Relaxed crystal structures

Hf2Zr6C7 (Fm-3m), relaxed in r2SCAN:
{"group": "Fm-3m", "cell": {"a": 9.381}, "sites": [["Hf", "8c", 0.25, 0.25, 0.25], ["Zr", "24e", 0.2555, 0, 0], ["C", "4b", 0.5, 0.5, 0.5], ["C", "24d", 0, 0.25, 0.25]]}

Hf2Zr6C7 (P4332), relaxed in r2SCAN:
{"group": "P4_332", "cell": {"a": 9.401}, "sites": [["Hf", "8c", 0.377, 0.377, 0.377], ["Zr", "24e", 0.136, 0.3745, 0.1218], ["C", "4a", 0.125, 0.125, 0.125], ["C", "12d", 0.125, 0.625, 0.625], ["C", "12d", 0.125, 0.3756, 0.8744]]}

HfZr3C3 (Pm-3m), relaxed in r2SCAN:
{"group": "Pm-3m", "cell": {"a": 4.674}, "sites": [["Hf", "1a", 0, 0, 0], ["Zr", "3c", 0, 0.5, 0.5], ["C", "3d", 0.5, 0, 0]]}

Hf4Zr12C15 (Im-3m), relaxed in r2SCAN:
{"group": "Im-3m", "cell": {"a": 9.389}, "sites": [["Hf", "8c", 0.25, 0.25, 0.25], ["Zr", "12e", 0.2586, 0, 0], ["Zr", "12d", 0.25, 0, 0.5], ["C", "6b", 0, 0.5, 0.5], ["C", "24h", 0, 0.249, 0.249]]}
